Relaxed surfaces of HfMo2O8 (C2/c)

Miller indices refer to the conventional cell with roughly a = 11.5 Å, b = 8.1 Å, c = 7.6 Å, beta = 122.3°. A slab's termination, or an adsorbate's site, needn't be the most stable one. Unless it was free, the lattice is the bulk crystal's, which may come from another functional.

A (001) slab (4 Hf, 8 Mo and 32 O atoms), relaxed in r2SCAN:
44
Lattice="6.9514 0 0 -2.4832 6.4927 0 0 0 26.8086" pbc="T T F"
O 0.405 2.884 7.441
O 5.042 4.724 7.618
O 3.305 2.695 8.334
O 2.086 5.089 8.252
O 2.102 0.309 8.428
Mo 0.892 1.67 8.654
Mo 3.658 4.312 8.703
Hf 0.028 4.772 8.688
O 6.472 0.737 8.989
O 0.877 3.046 9.904
O -1.581 4.275 9.914
O 3.166 4.262 10.657
O 0.68 5.463 10.662
O 4.769 1.186 11.331
O 2.081 1.519 11.529
Mo 3.398 0.364 11.849
Mo 4.881 4.164 11.804
Hf 1.56 3.55 11.861
O -0.539 3.327 12.126
O -1.755 5.724 12.342
O 3.547 3.464 12.919
O 1.504 5.313 13.009
O 3.356 0.911 13.8
O 1.313 2.76 13.889
O 6.614 0.499 14.467
O 5.399 2.896 14.683
Hf 3.299 2.673 14.948
Mo -0.022 2.06 15.005
Mo 1.461 5.859 14.959
O 2.778 4.704 15.28
O 0.09 5.038 15.478
O 4.18 0.76 16.146
O 1.693 1.961 16.152
O -0.511 1.949 16.895
O 3.982 3.177 16.905
O -1.613 5.487 17.82
Hf 4.831 1.451 18.12
Mo 1.201 1.912 18.106
Mo 3.968 4.553 18.155
O 2.757 5.915 18.381
O 1.554 3.529 18.475
O 2.773 1.134 18.557
O -0.183 1.5 19.191
O 4.454 3.34 19.367

A (11-1) slab (4 Hf, 8 Mo and 32 O atoms), relaxed in r2SCAN:
44
Lattice="6.9514 0 0 -0.7921 7.5879 0 0 0 25.1106" pbc="T T F"
O 2.827 0.959 7.343
O 0.152 0.691 7.534
O 3.445 4.54 7.604
O -0.427 4.689 7.891
Mo 1.559 0.818 8.448
Mo 4.913 4.56 8.727
Hf 1.604 4.724 8.659
O 1.52 2.725 9.101
O 1.023 6.621 9.16
O 5.05 3.061 9.462
O 4.205 0.411 9.883
O 3.225 5.132 9.919
O 5.44 5.914 10.043
O 0.951 0.887 10.501
O 0.69 4.494 10.574
Mo 3.691 6.714 10.923
Mo 0.873 2.696 11.131
Hf 0.097 6.533 11.296
O 2.129 6.579 11.782
O 5.09 7.293 12.019
O 6.426 2.392 12.162
O 2.171 2.734 12.205
O 3.988 4.854 12.906
O -0.267 5.196 12.949
O 1.069 0.295 13.091
O 4.03 1.009 13.329
Hf 6.063 1.055 13.814
Mo 5.286 4.892 13.98
Mo 2.469 0.874 14.188
O 5.469 3.094 14.536
O 5.208 6.701 14.61
O 0.72 1.674 15.068
O 2.935 2.456 15.192
O 1.954 7.177 15.228
O 1.11 4.527 15.648
O 5.137 0.967 15.951
O 4.639 4.863 16.01
Mo 1.246 3.028 16.384
Hf 4.556 2.864 16.452
Mo 4.601 6.77 16.662
O 6.587 2.899 17.22
O 2.715 3.048 17.506
O 6.007 6.897 17.576
O 3.332 6.629 17.768

A (22-1) slab (8 Hf, 16 Mo and 64 O atoms), relaxed in r2SCAN:
88
Lattice="6.9514 0 0 2.8841 12.7428 0 0 0 32.1147" pbc="T T F"
O 3.669 2.853 7.542
O 0.34 0.124 8.502
O 3.701 0.409 9.115
Mo 3.662 2.27 9.115
O 4.685 10.9 9.872
O 2.179 2.862 10.009
O 4.972 3.025 10.014
Mo 3.374 12.129 9.997
O 8.606 11.81 10.539
Hf 6.505 11.85 10.656
O 6.941 9.712 10.831
O 1.618 0.414 11.004
O 6.825 2.233 11.544
O 3.744 6.302 11.532
O 3.908 1.245 11.674
Hf 1.894 2.278 11.931
Mo 5.202 2.476 12.235
O 7.226 6.86 12.162
Mo 7.04 8.661 12.278
O 3.432 3.569 12.5
O 5.987 11.571 12.645
O 5.653 4.392 12.702
O 3.262 11.426 12.824
Mo 3.857 5.442 12.956
O 5.519 8.852 13.18
O 8.249 9.291 13.326
O 1.821 1.031 13.583
O 2.235 5.617 13.705
O 5.529 1.819 13.77
O 0.911 3.332 13.824
Hf 7.087 5.439 13.803
Mo 4.602 11.813 13.755
O 5.06 6.36 14.034
O 3.212 8.141 14.762
O 7.268 7.287 14.861
O 4.648 10.5 15.049
O 7.047 12.105 15.075
Mo 0.91 1.985 15.166
Hf 5.25 8.321 15.173
O 0.911 0.006 15.424
Mo 8.625 8.357 15.615
O 6.588 4.798 15.75
O 6.894 9.429 15.944
O 3.942 4.479 15.992
O 2.218 2.398 16.122
O 9.101 10.191 16.171
O 6.523 2.079 16.365
Mo 7.37 11.262 16.5
O 5.249 6.871 16.69
Mo 5.25 4.892 16.948
Hf 3.793 11.298 16.942
O 1.997 7.515 17.039
O 4.395 9.12 17.065
O 8.727 12.333 17.254
O 5.831 11.479 17.353
O 1.099 0.517 18.081
Hf 6.024 1.438 18.311
O 5.248 3.545 18.291
O 7.582 5.058 18.345
O 3.925 1.26 18.41
Mo 4.442 7.806 18.359
O 4.338 5.846 18.532
O 7.746 10.328 18.789
O 3.525 10.768 18.935
Mo 2.303 1.435 19.159
O 5.781 8.194 19.291
O 7.458 2.485 19.413
O 3.057 8.048 19.47
O 2.728 3.308 19.614
Mo 8.954 10.959 19.837
Mo 7.909 4.401 19.879
O 5.885 0.017 19.953
Hf 4.266 4.599 20.184
O 2.251 5.632 20.441
O 2.416 0.575 20.583
O 6.286 4.644 20.571
O 4.541 6.463 21.11
O 9.054 9.908 21.284
Hf 2.538 7.77 21.459
O 7.389 7.81 21.576
O 1.188 3.852 22.101
O 3.98 4.015 22.106
Mo 5.67 7.491 22.118
O 4.358 8.72 22.242
Mo 2.498 4.607 23
O 2.459 6.468 23
O 5.82 6.753 23.613
O 2.491 4.024 24.572
